Relaxed structures: Cmcm Pd3S(110) on Pnma NiSi(111)

4 cells of Pd3S(110) on 3 of NiSi(111), with [1-12] along [10-1]; the film is strained by +2.1% and −2.8% in the plane and +0.5% along its normal. The learned potential PET-MAD placed the film on the substrate, for up to three pairs of terminations. DFT then relaxed up to 6 Å on each side of the interface, with the rest of the substrate held and the rest of the film rigid, and the same atoms of each slab alone.

The interface (60 Ni, 72 Pd, 24 S and 60 Si atoms), relaxed in r2SCAN+rVV10:
216
Lattice="4.2806 6.2264 0 -14.0121 6.2264 0 0 0 38.4" pbc="T T F"
Si -3.016 2.707 6.976
Si -10.931 8.934 6.976
Si -4.833 8.934 6.976
Si -10.892 5.717 7.145
Si -4.794 5.717 7.145
Si 1.303 5.717 7.145
Ni -1.384 1.145 7.168
Si -13.231 6.461 7.156
Si -7.133 6.461 7.156
Si -1.036 6.461 7.156
Ni -9.298 7.371 7.168
Ni -3.2 7.371 7.168
Ni -8.671 4.868 7.418
Ni -2.573 4.868 7.418
Ni -10.488 11.094 7.418
Si -6.825 3.432 7.547
Si -0.727 3.432 7.547
Si -8.642 9.659 7.547
Ni -4.67 3.71 8.284
Ni 1.428 3.71 8.284
Ni -6.487 9.936 8.284
Ni -11.625 7.452 8.605
Ni -5.527 7.452 8.605
Ni 0.571 7.452 8.605
Si -1.451 1.576 9.349
Si -9.366 7.802 9.349
Si -3.268 7.802 9.349
Ni -13.772 6.249 9.517
Ni -7.674 6.249 9.517
Ni -1.576 6.249 9.517
Si -9.07 4.47 9.664
Si -2.973 4.47 9.664
Si -11.515 5.456 9.699
Si -5.417 5.456 9.699
Si 0.68 5.456 9.699
Si -10.887 10.696 9.664
Ni -6.819 3.718 9.915
Ni -0.721 3.718 9.915
Ni -8.636 9.944 9.915
Si 0.983 2.192 10.061
Si -6.931 8.418 10.061
Si -0.833 8.418 10.061
Ni -2.88 2.489 10.835
Ni -10.795 8.715 10.835
Ni -4.697 8.715 10.835
Ni -9.827 6.234 11.069
Ni -3.729 6.234 11.069
Ni 2.368 6.234 11.069
Si -13.677 6.536 11.796
Si -7.58 6.536 11.796
Si -1.482 6.536 11.796
Ni -5.871 5.009 12.008
Ni 0.227 5.009 12.008
Ni -7.688 11.235 12.008
Si -7.279 3.246 12.151
Si -1.182 3.246 12.151
Si -3.622 4.249 12.21
Si 2.475 4.249 12.21
Si -9.096 9.472 12.151
Si -5.439 10.476 12.21
Ni -5.031 2.486 12.353
Ni 1.067 2.486 12.353
Ni -6.848 8.712 12.353
Si -11.237 7.185 12.565
Si -5.139 7.185 12.565
Si 0.959 7.185 12.565
Ni -1.071 1.272 13.287
Ni -8.99 7.484 13.276
Ni -2.903 7.485 13.261
Ni -8.002 4.98 13.545
Ni -1.912 5.002 13.545
Ni -9.819 11.235 13.546
Si -5.79 5.33 14.317
Si 0.334 5.324 14.292
Si -11.876 5.359 14.307
Ni -4.093 3.762 14.469
Ni 2.025 3.779 14.503
Ni -5.916 10.003 14.456
Si -1.214 8.236 14.623
Si 0.602 2.035 14.711
Si -1.841 3.019 14.712
Si -7.295 8.228 14.693
Si -9.747 9.227 14.671
Si -3.7 9.207 14.727
Ni -5.074 7.465 14.822
Ni -11.145 7.473 14.888
Ni 1.053 7.471 14.862
Si -3.365 5.948 14.967
Si -9.397 5.958 14.988
Si 2.802 5.975 15.005
Ni -1.091 6.255 15.806
Ni -13.211 6.332 15.918
Ni -7.181 6.281 15.853
Ni -6.302 3.798 15.987
Ni -0.165 3.842 16.022
Ni -8.082 10.062 15.967
Si -5.823 10.302 16.721
Si -4.082 4.101 16.778
Si 2.065 4.147 16.804
Ni -2.265 2.62 16.937
Ni -10.16 8.837 16.9
Ni -4.122 8.79 17.047
Ni -9.423 6.347 17.142
Ni -3.421 6.284 17.119
Si -1.923 7.996 17.078
Ni 2.798 6.342 17.162
Si 0.54 7.159 17.211
Si -7.957 8.117 17.234
Si -0.053 1.954 17.357
Si -11.575 7.169 17.364
Si -7.811 4.768 17.458
Si -1.69 4.779 17.546
Si -9.581 10.945 17.49
Ni -7.284 11.248 18.099
Ni -5.661 5.021 18.15
Ni 0.531 5.146 18.154
Ni -4.683 2.639 18.416
Si -5.062 7.165 18.42
Ni -6.292 9.011 18.547
Ni 1.784 2.791 18.587
Pd -13.434 6.528 18.945
Pd -7.516 6.708 19.079
Pd -2.801 7.58 19.232
Pd -8.969 9.408 19.22
Pd -2.502 1.141 19.261
Pd -0.841 3.274 19.282
Pd -3.33 4.671 19.26
Pd -10.461 7.083 19.49
Pd -8.29 3.972 19.585
S -5.848 3.807 20.073
S -11.047 10.252 20.141
S -6.349 10.561 20.106
S -0.198 5.394 20.268
Pd -5.107 7.15 20.751
Pd -0.494 7.715 20.785
Pd -0.38 1.29 21.088
Pd -7.345 8.775 21.347
Pd -12.019 5.635 21.363
Pd -2.566 2.844 21.455
Pd 1.923 5.681 21.477
Pd -2.322 5.765 21.456
Pd -11.977 8.662 21.461
Pd -7.24 5.623 21.573
Pd -2.884 8.797 21.683
Pd -4.786 4.29 22.072
Pd -9.713 10.13 22.088
Pd -0.204 4.016 22.171
Pd -9.461 4.205 22.166
S -3.697 7.049 22.835
S -8.21 7.254 22.803
S 0.976 7.368 22.825
S -12.855 7.11 22.873
Pd -10.472 7.099 23.325
Pd -5.944 7.261 23.455
Pd -1.307 7.262 23.491
Pd -1.112 0.973 23.577
Pd -2.482 4.128 23.85
Pd 2.107 4.081 23.817
Pd -7.382 10.314 23.821
Pd -7.051 4.128 23.877
S -9.611 10.344 24.449
S -9.303 4.143 24.488
S -4.72 4.149 24.482
S -0.133 4.139 24.501
Pd -12.768 7.234 25.141
Pd -8.194 7.234 25.141
Pd -3.621 7.234 25.141
Pd 0.952 7.234 25.141
Pd -5.667 2.549 25.817
Pd -1.094 2.549 25.817
Pd -10.386 5.664 25.818
Pd -5.813 5.664 25.818
Pd -1.24 5.664 25.818
Pd 3.334 5.664 25.818
Pd -10.533 8.775 25.817
Pd -5.959 8.775 25.817
Pd -7.987 4.082 26.513
Pd -3.414 4.082 26.513
Pd 1.159 4.082 26.513
Pd -8.28 10.309 26.513
S -2.029 0.96 27.174
S -11.468 7.186 27.174
S -6.895 7.186 27.174
S -2.322 7.186 27.174
Pd 0.317 1.009 27.784
Pd -9.122 7.235 27.784
Pd -4.549 7.235 27.784
Pd 0.025 7.235 27.784
Pd -5.652 4.084 28.131
Pd -1.079 4.084 28.131
Pd -10.518 10.31 28.131
Pd -5.945 10.31 28.131
S -7.898 4.112 28.857
S -3.325 4.112 28.857
S 1.248 4.112 28.857
S -8.191 10.339 28.857
Pd -1.909 1.01 29.523
Pd -11.348 7.237 29.523
Pd -6.775 7.237 29.523
Pd -2.201 7.237 29.523
Pd -8.912 5.684 30.146
Pd -4.339 5.684 30.146
Pd 0.235 5.684 30.146
Pd -9.204 11.911 30.146
Pd -4.206 2.512 30.186
Pd 0.367 2.512 30.186
Pd -9.072 8.738 30.186
Pd -4.499 8.738 30.186
Pd -6.522 4.12 30.709
Pd -1.949 4.12 30.709
Pd 2.624 4.12 30.709
Pd -6.815 10.347 30.709
S -0.712 0.899 31.457
S -10.151 7.125 31.457
S -5.578 7.125 31.457
S -1.004 7.125 31.457

The strained slab of Cmcm Pd3S(110) alone (72 Pd and 24 S atoms), relaxed in r2SCAN+rVV10:
96
Lattice="4.2806 6.2264 0 -14.0121 6.2264 0 0 0 25.6" pbc="T T F"
S -11.788 9.286 6.574
Pd -11.797 6.9 6.803
Pd 2.225 5.347 6.932
Pd -7.264 6.649 6.887
S -7.36 10.652 7.034
S -6.937 4.38 7.15
Pd -2.436 6.775 7.067
Pd -0.069 3.594 7.194
Pd -9.314 4.231 7.173
Pd -4.611 4.442 7.215
S -2.254 4.4 7.209
Pd -9.6 9.754 7.254
Pd -0.204 0.856 8.286
Pd -4.968 7.106 8.349
Pd -0.061 6.361 8.367
Pd -9.548 6.989 8.389
Pd -7.245 8.843 8.701
Pd -2.568 2.552 8.764
Pd -11.971 8.759 8.838
Pd -2.935 8.938 8.804
Pd -11.99 5.471 9.095
Pd -7.133 5.524 9.26
Pd -2.672 5.453 9.283
Pd 2.222 5.388 9.51
Pd -4.864 3.849 9.794
Pd -0.279 3.939 9.791
Pd -5.179 10.404 9.789
Pd -9.679 9.889 9.89
S 1.01 7.183 10.228
S -8.138 7.333 10.24
S -12.783 7.2 10.319
S -3.606 7.274 10.283
Pd -1.278 7.414 10.84
Pd -1.026 1.238 10.952
Pd -10.504 7.286 10.961
Pd -5.892 7.425 10.954
Pd 2.001 3.668 11.439
Pd -7.065 3.949 11.407
Pd -2.503 3.894 11.408
Pd -7.335 10.267 11.384
S -9.257 4.179 12.039
S -4.694 4.164 12.031
S -0.133 4.178 12.034
S -9.515 10.408 12.074
Pd -12.746 7.254 12.657
Pd -8.173 7.254 12.657
Pd -3.599 7.254 12.657
Pd 0.974 7.254 12.657
Pd -5.645 2.57 13.333
Pd -1.072 2.57 13.333
Pd -10.364 5.685 13.334
Pd -5.791 5.685 13.334
Pd -1.218 5.685 13.334
Pd 3.355 5.685 13.334
Pd -10.511 8.796 13.333
Pd -5.938 8.796 13.333
Pd -7.966 4.103 14.029
Pd -3.392 4.103 14.029
Pd 1.181 4.103 14.029
Pd -8.258 10.33 14.029
S -2.008 0.98 14.689
S -11.447 7.207 14.689
S -6.873 7.207 14.689
S -2.3 7.207 14.689
Pd 0.339 1.03 15.3
Pd -9.1 7.256 15.3
Pd -4.527 7.256 15.3
Pd 0.046 7.256 15.3
Pd -5.63 4.105 15.647
Pd -1.057 4.105 15.647
Pd -10.496 10.331 15.647
Pd -5.923 10.331 15.647
S -7.877 4.133 16.372
S -3.304 4.133 16.372
S 1.27 4.133 16.372
S -8.169 10.359 16.372
Pd -1.887 1.031 17.038
Pd -11.326 7.258 17.038
Pd -6.753 7.257 17.038
Pd -2.18 7.258 17.038
Pd -4.185 2.533 17.701
Pd 0.388 2.533 17.701
Pd -8.89 5.705 17.662
Pd -4.317 5.705 17.662
Pd 0.256 5.705 17.662
Pd -9.05 8.759 17.701
Pd -4.477 8.759 17.701
Pd -9.183 11.931 17.662
Pd -6.5 4.141 18.224
Pd -1.927 4.141 18.224
Pd 2.646 4.141 18.224
Pd -6.793 10.367 18.224
S -0.69 0.92 18.973
S -10.129 7.146 18.973
S -5.556 7.146 18.973
S -0.983 7.146 18.973

The interface (60 Ni, 72 Pd, 24 S and 60 Si atoms), relaxed in r2SCAN+rVV10:
216
Lattice="4.2806 6.2264 0 -14.0121 6.2264 0 0 0 38.4" pbc="T T F"
Ni -11.272 7.168 6.881
Ni -5.175 7.168 6.881
Ni 0.923 7.168 6.881
Si -1.191 1.406 7.171
Si -9.106 7.633 7.171
Si -3.008 7.633 7.171
Si -11.307 5.046 7.357
Si -5.209 5.046 7.357
Si 0.888 5.046 7.357
Si -8.976 4.424 7.5
Si -2.879 4.424 7.5
Ni -13.497 6.068 7.49
Ni -7.399 6.068 7.49
Ni -1.302 6.068 7.49
Si -10.793 10.65 7.5
Si 1.106 2.139 7.827
Ni -6.794 3.553 7.752
Ni -0.696 3.553 7.752
Si -6.808 8.365 7.827
Si -0.711 8.365 7.827
Ni -8.611 9.779 7.752
Ni -2.784 2.45 8.689
Ni -10.699 8.677 8.689
Ni -4.601 8.677 8.689
Ni -9.773 6.186 8.898
Ni -3.675 6.186 8.898
Ni 2.422 6.186 8.898
Si -13.656 6.534 9.649
Si -7.558 6.534 9.649
Si -1.461 6.534 9.649
Ni -5.838 5 9.796
Ni 0.259 5 9.796
Ni -7.655 11.226 9.796
Si -7.236 3.247 10.007
Si -1.139 3.247 10.007
Si -3.595 4.207 10.011
Si 2.502 4.207 10.011
Si -9.053 9.473 10.007
Si -5.412 10.433 10.011
Ni -5.005 2.459 10.18
Ni 1.093 2.459 10.18
Ni -6.822 8.685 10.18
Si -11.21 7.145 10.369
Si -5.112 7.145 10.369
Si 0.985 7.145 10.369
Ni -1.063 1.245 11.123
Ni -8.978 7.471 11.123
Ni -2.88 7.471 11.123
Ni -8.003 4.991 11.387
Ni -1.905 4.991 11.387
Ni -9.82 11.217 11.387
Si -11.86 5.287 12.094
Si -5.763 5.287 12.094
Si 0.335 5.287 12.094
Ni -4.054 3.76 12.305
Ni 2.044 3.76 12.305
Ni -5.871 9.986 12.305
Si 0.635 1.997 12.448
Si -7.279 8.223 12.448
Si -1.182 8.223 12.448
Si -1.805 3 12.508
Si -9.72 9.226 12.508
Si -3.622 9.226 12.508
Ni -11.129 7.463 12.651
Ni -5.031 7.463 12.651
Ni 1.067 7.463 12.651
Si -9.42 5.936 12.862
Si -3.322 5.936 12.862
Si 2.776 5.936 12.862
Ni -7.174 6.236 13.582
Ni -1.069 6.244 13.581
Ni -13.248 6.252 13.631
Ni -6.192 3.757 13.837
Ni -0.076 3.757 13.826
Ni -8.031 9.997 13.86
Si -3.971 4.059 14.606
Si 2.175 4.06 14.587
Si -5.809 10.304 14.617
Ni -2.252 2.505 14.777
Ni -4.102 8.738 14.755
Ni -10.147 8.764 14.879
Si 0.016 1.793 15.013
Si -11.568 6.996 15.031
Si -5.495 6.973 14.984
Si 0.588 7.008 14.979
Si -7.906 7.992 14.963
Si -1.828 8 14.987
Ni -3.226 6.235 15.129
Ni 2.858 6.263 15.081
Ni -9.339 6.223 15.157
Si -7.615 4.687 15.28
Si -1.515 4.683 15.255
Si -9.383 10.977 15.425
Ni 0.765 5.017 16.075
Ni -5.35 5.015 16.172
Ni -7.144 11.268 16.222
Ni -4.41 2.541 16.346
Ni -6.222 8.759 16.33
Ni 1.713 2.578 16.376
Si -3.997 9.025 17.039
Si -2.281 2.894 17.053
Ni -8.353 7.55 17.148
Ni -0.46 1.348 17.205
Si 2.638 5.647 17.23
Ni -2.201 7.551 17.209
Si -10.087 9.133 17.186
Ni -7.636 5.014 17.436
Ni -1.415 5.069 17.383
Si -3.644 5.912 17.413
Si -9.775 5.885 17.562
Si 0.053 6.759 17.588
Si -6.27 6.764 17.655
Si -12.218 6.869 17.652
Ni -9.262 11.207 17.702
Si -5.997 3.419 17.828
Si 0.261 3.509 17.849
Si -7.618 9.528 18.008
Ni -3.879 3.976 18.418
Ni -5.396 10.072 18.456
Ni 2.362 3.913 18.616
Pd -4.532 7.599 18.935
Pd 1.909 6.681 19.138
Pd -10.261 7.719 19.063
Pd -1.537 3.116 19.215
Pd -11.59 5.271 19.427
Pd -0.674 8.077 19.404
Pd 0.943 1.758 19.543
Pd -2.331 5.94 19.549
Pd -7.303 7.859 19.645
Pd -6.326 4.877 19.664
S -8.595 4.758 20.172
S -9.433 11.007 20.233
S 1.02 4.739 20.32
S -4.089 4.849 20.469
Pd -2.98 8.258 20.994
Pd -2.755 2.002 21.24
Pd -5.556 9.418 21.302
Pd -9.792 6.252 21.452
Pd -0.404 6.25 21.522
Pd -10.145 9.236 21.47
Pd -0.47 0.218 21.563
Pd -0.308 3.308 21.618
Pd -5.237 6.5 21.596
Pd -5.007 3.275 21.815
Pd -7.824 10.927 22.134
Pd -7.416 4.681 22.256
Pd -2.7 4.823 22.29
Pd 1.918 4.713 22.387
S -10.768 7.663 22.946
S -1.617 7.687 22.924
S -1.299 1.773 23.002
S -6.234 8.02 22.958
Pd -8.489 7.86 23.445
Pd 1.014 1.612 23.519
Pd -3.919 7.934 23.564
Pd 0.645 7.778 23.695
Pd -9.644 4.67 23.897
Pd -9.859 10.952 23.947
Pd -0.421 4.78 23.984
Pd -5.039 4.91 23.954
S -7.58 10.999 24.547
S -7.274 4.801 24.591
S -2.682 4.789 24.628
S 1.927 4.789 24.668
Pd -1.304 1.656 25.256
Pd -10.743 7.883 25.256
Pd -6.17 7.883 25.256
Pd -1.597 7.883 25.256
Pd -3.643 3.198 25.932
Pd 0.931 3.198 25.932
Pd -12.935 6.313 25.933
Pd -8.362 6.313 25.933
Pd -3.789 6.313 25.933
Pd 0.784 6.313 25.933
Pd -8.508 9.425 25.932
Pd -3.935 9.425 25.932
Pd -10.537 4.732 26.628
Pd -5.963 4.732 26.628
Pd -1.39 4.732 26.628
Pd 3.183 4.732 26.628
S -0.005 1.609 27.289
S -9.444 7.835 27.289
S -4.871 7.835 27.289
S -0.298 7.835 27.289
Pd -2.232 1.658 27.899
Pd -11.671 7.884 27.899
Pd -7.098 7.884 27.899
Pd -2.525 7.884 27.899
Pd -8.201 4.733 28.246
Pd -3.628 4.733 28.246
Pd 0.945 4.733 28.246
Pd -8.494 10.96 28.246
S -10.448 4.761 28.972
S -5.874 4.761 28.972
S -1.301 4.761 28.972
S 3.272 4.761 28.972
Pd 0.115 1.659 29.638
Pd -9.324 7.886 29.638
Pd -4.75 7.886 29.638
Pd -0.177 7.886 29.638
Pd -6.756 3.161 30.301
Pd -2.182 3.161 30.301
Pd -11.461 6.333 30.261
Pd -6.888 6.333 30.261
Pd -2.314 6.333 30.261
Pd 2.259 6.333 30.261
Pd -11.621 9.387 30.301
Pd -7.048 9.387 30.301
Pd -9.071 4.769 30.824
Pd -4.498 4.769 30.824
Pd 0.075 4.769 30.824
Pd -9.364 10.996 30.824
S -3.261 1.548 31.572
S -12.7 7.775 31.572
S -8.127 7.775 31.572
S -3.554 7.775 31.572

The interface (60 Ni, 72 Pd, 24 S and 60 Si atoms), relaxed in r2SCAN+rVV10:
216
Lattice="4.2806 6.2264 0 -14.0121 6.2264 0 0 0 38.4" pbc="T T F"
Ni -4.497 3.507 6.739
Ni 1.601 3.507 6.739
Ni -6.314 9.733 6.739
Ni -11.343 7.321 7.135
Ni -5.246 7.321 7.135
Ni 0.852 7.321 7.135
Si -1.274 1.474 7.498
Si -9.189 7.7 7.498
Si -3.091 7.7 7.498
Si -11.433 5.252 7.798
Si -5.335 5.252 7.798
Si 0.762 5.252 7.798
Si -8.956 4.412 7.853
Si -2.858 4.412 7.853
Ni -13.59 6.112 7.866
Ni -7.493 6.112 7.866
Ni -1.395 6.112 7.866
Si -10.773 10.638 7.853
Ni -6.799 3.598 8.154
Ni -0.702 3.598 8.154
Ni -8.616 9.825 8.154
Si 1.026 2.068 8.29
Si -6.889 8.295 8.29
Si -0.791 8.295 8.29
Ni -2.786 2.448 9.091
Ni -10.7 8.675 9.091
Ni -4.603 8.675 9.091
Ni -9.802 6.184 9.219
Ni -3.705 6.184 9.219
Ni 2.393 6.184 9.219
Si -13.675 6.51 10.056
Si -7.578 6.51 10.056
Si -1.48 6.51 10.056
Ni -5.837 5.004 10.195
Ni 0.26 5.004 10.195
Ni -7.654 11.231 10.195
Si -7.235 3.248 10.391
Si -1.138 3.248 10.391
Si -3.593 4.221 10.384
Si 2.504 4.22 10.384
Si -9.052 9.474 10.391
Si -5.41 10.447 10.384
Ni -5.003 2.46 10.564
Ni 1.095 2.46 10.564
Ni -6.82 8.687 10.564
Si -11.204 7.143 10.754
Si -5.106 7.142 10.754
Si 0.991 7.143 10.754
Ni -1.069 1.246 11.51
Ni -8.983 7.473 11.51
Ni -2.886 7.473 11.51
Ni -8.005 4.987 11.778
Ni -1.907 4.987 11.778
Ni -9.822 11.213 11.778
Si -11.86 5.287 12.484
Si -5.763 5.287 12.484
Si 0.335 5.287 12.484
Ni -4.054 3.76 12.695
Ni 2.044 3.76 12.695
Ni -5.871 9.986 12.695
Si 0.635 1.997 12.838
Si -7.279 8.223 12.838
Si -1.182 8.223 12.838
Si -1.805 3 12.898
Si -9.72 9.226 12.898
Si -3.622 9.226 12.898
Ni -11.129 7.463 13.041
Ni -5.031 7.463 13.041
Ni 1.067 7.463 13.041
Si -9.426 5.923 13.249
Si 2.754 5.917 13.229
Si -3.353 5.919 13.256
Ni -13.27 6.222 13.96
Ni -7.149 6.244 13.98
Ni -1.113 6.213 13.971
Ni -6.223 3.771 14.247
Ni -8.011 10.022 14.218
Ni -0.12 3.768 14.256
Si -3.971 4.033 15.016
Si 2.183 4.061 14.968
Si -5.777 10.341 15.04
Ni -2.253 2.478 15.227
Si -7.833 8.033 15.249
Ni -4.078 8.777 15.222
Si -0.005 1.742 15.269
Si 0.598 6.933 15.326
Si -1.856 7.978 15.333
Ni -10.104 8.763 15.265
Si -11.558 6.967 15.355
Ni -3.272 6.212 15.521
Ni 2.835 6.2 15.463
Ni -9.325 6.262 15.485
Si -5.478 6.97 15.468
Si -1.553 4.65 15.802
Si -7.546 4.805 15.801
Si -9.345 10.983 15.767
Ni 0.749 4.958 16.529
Ni 1.662 2.542 16.593
Ni -5.298 4.961 16.591
Ni -4.44 2.486 16.671
Ni -11.351 5.106 16.71
Ni -6.155 8.805 16.755
Ni -8.272 7.641 17.319
Ni -0.541 1.254 17.372
Ni -2.304 7.553 17.54
Si -3.927 9.224 17.477
Si -2.287 2.796 17.6
Si -10.098 9.208 17.55
Si -0.206 6.72 17.728
Si 2.62 5.566 17.784
Si -3.662 5.812 17.911
Si -9.697 6.13 17.924
Si -12.186 6.944 17.941
Ni -1.568 4.973 18.026
Ni -7.463 5.154 18.043
Ni -9.238 11.288 17.963
Si 0.126 3.236 18.185
Si -5.794 3.307 18.343
Si -6.375 7.168 18.459
Si -7.691 9.57 18.472
Pd -5.488 10.299 19.004
Pd -11.802 9.013 19.195
Pd -3.846 2.086 19.265
Pd 0.793 5.243 19.303
Pd -4.253 7.784 19.319
Pd -9.262 8.034 19.549
Pd -5.291 5.22 19.604
Pd 0.228 0.858 19.718
Pd -1.355 3.095 20.005
S -7.697 4.961 20.431
S -2.591 5.094 20.422
Pd -6.717 8.275 20.532
Pd -1.951 8.699 20.542
S -7.856 11.375 20.536
S 2.499 6.019 20.638
Pd -11.099 7.637 21.369
Pd -3.837 3.561 21.639
Pd 0.77 3.452 21.655
Pd 0.626 6.834 21.704
Pd -4.394 9.549 21.679
Pd -8.879 9.696 21.735
Pd -8.583 6.519 21.818
Pd -3.892 6.524 21.759
Pd -13.294 6.469 22.198
Pd -10.787 4.915 22.438
Pd -6.242 4.924 22.351
Pd -1.46 5.062 22.408
Pd 2.914 4.872 22.511
S -5.03 7.957 23.141
S -9.62 8.087 23.142
S -0.483 8.276 23.102
S -0.153 2.064 23.181
Pd -2.727 8.23 23.645
Pd -2.412 2.076 23.673
Pd -7.272 8.199 23.664
Pd -11.903 8.347 23.825
Pd -8.417 4.915 24.098
Pd -3.824 4.985 24.107
Pd 0.721 5.097 24.113
Pd -8.696 11.054 24.221
S -6.096 5.077 24.738
S -10.632 5.074 24.788
S -1.51 5.103 24.78
S 3.068 5.075 24.82
Pd -0.121 1.953 25.433
Pd -9.56 8.179 25.433
Pd -4.987 8.179 25.433
Pd -0.414 8.179 25.433
Pd -7.033 3.495 26.109
Pd -2.459 3.495 26.109
Pd 2.114 3.495 26.109
Pd -11.752 6.609 26.11
Pd -7.179 6.609 26.11
Pd -2.605 6.609 26.11
Pd 1.968 6.609 26.11
Pd -7.325 9.721 26.109
Pd -9.353 5.028 26.805
Pd -4.78 5.028 26.805
Pd -0.207 5.028 26.805
Pd -9.646 11.254 26.805
S -3.395 1.905 27.465
S 1.178 1.905 27.465
S -8.261 8.131 27.465
S -3.688 8.131 27.465
Pd -1.049 1.954 28.076
Pd -10.488 8.181 28.076
Pd -5.914 8.181 28.076
Pd -1.341 8.181 28.076
Pd -7.018 5.029 28.423
Pd -2.445 5.029 28.423
Pd 2.128 5.029 28.423
Pd -7.31 11.256 28.423
S -9.264 5.058 29.148
S -4.691 5.058 29.148
S -0.118 5.058 29.148
S -9.557 11.284 29.148
Pd -3.275 1.956 29.814
Pd 1.299 1.956 29.814
Pd -8.14 8.182 29.814
Pd -3.567 8.182 29.814
Pd -0.839 0.404 30.438
Pd -10.277 6.63 30.438
Pd -5.704 6.63 30.438
Pd -1.131 6.63 30.438
Pd -5.572 3.458 30.477
Pd -0.999 3.458 30.477
Pd -10.438 9.684 30.477
Pd -5.865 9.684 30.477
Pd -7.888 5.066 31
Pd -3.315 5.066 31
Pd 1.258 5.066 31
Pd -8.181 11.292 31
S -2.078 1.845 31.749
S -11.517 8.071 31.749
S -6.943 8.071 31.749
S -2.37 8.071 31.749
